Crystal record: KTlH2F4 (I422)

KTlH2F4 was built from KTlH2Cl4 (I422; itself a constructed crystal) by replacing Cl by F.

Structure relaxed by r2SCAN in our DFT code. Relaxed separately: the hybrid HSE06 (VASP), PBEsol (our DFT code) and r2SCAN+SOC (our DFT code).

Computing times, on virtual CPUs of a shared AMD EPYC server
Method | k-points | One run
r2SCAN (our DFT code) | 6×6×6 | 30 s on 1 CPU
PBEsol (our DFT code) | 6×6×6 | 23 s on 1 CPU
MS1 (VASP) | 6×6×6 | not given
r2SCAN+SOC (our DFT code) | 6×6×6 | 47 s on 1 CPU
B3LYP (our DFT code) | 3×3×3 | 35 s on 1 CPU
HSE06 (VASP) | 3×3×3 | not given
One run is the wall time to compute the 8-atom cell from scratch, at fixed geometry with those k-points, plus any analysis of its bands, orbitals and charges, which differs between methods. Semilocal runs correct the energies, forces and stresses of B3LYP (our DFT code) and HSE06 (VASP) for a coarse k-mesh, and a single run's time leaves them out.

The HSE06 k-mesh is coarse, which can put its gap about 0.05 eV off.

The crystal is tetragonal (I422). Its primitive cell in POSCAR format:
KTlH2F4
1.0
-2.861 2.861 3.5259
2.861 -2.861 3.5259
2.861 2.861 -3.5259
H F K Tl
2 4 1 1
Direct
0.75 0.25 0.5
0.25 0.75 0.5
0.1092 0.6092 0.2185
0.6092 0.3908 0.5
0.3908 0.8908 0.7815
0.8908 0.1092 0.5
0 0 0
0.5 0.5 0

K has 8 F at 2.83 Å; Tl has 8 F at 2.83 Å.

At 0 K, r2SCAN finds no imaginary vibration at the zone centre.

Property | r2SCAN | HSE06 | PBEsol | r2SCAN+SOC
Band gap (eV) | 5.00 | 5.94 | 4.50 | 4.69
Formation energy (eV/atom) | −2.120 | −2.065 | −2.021 | −2.096
Volume per atom (Å³) | 14.43 | 15.13 | 14.42 | 14.40
Mean static permittivity | 13.2 | n/a | 13.5 | n/a
Bulk modulus (GPa) | n/a | n/a | 30 | n/a
Harmonic-mean electron mass (m_e) | 0.933 | 0.934 | 0.908 | 1.254
Harmonic-mean hole mass (m_e) | 0.99 | 1.02 | 0.95 | 0.98
Mean electronic permittivity | 2.39 | n/a | 2.50 | n/a
Shear modulus (GPa) | n/a | n/a | 11 | n/a

In r2SCAN the gap is indirect; the valence edge is mainly Tl s and F p; the conduction edge is mainly Tl p.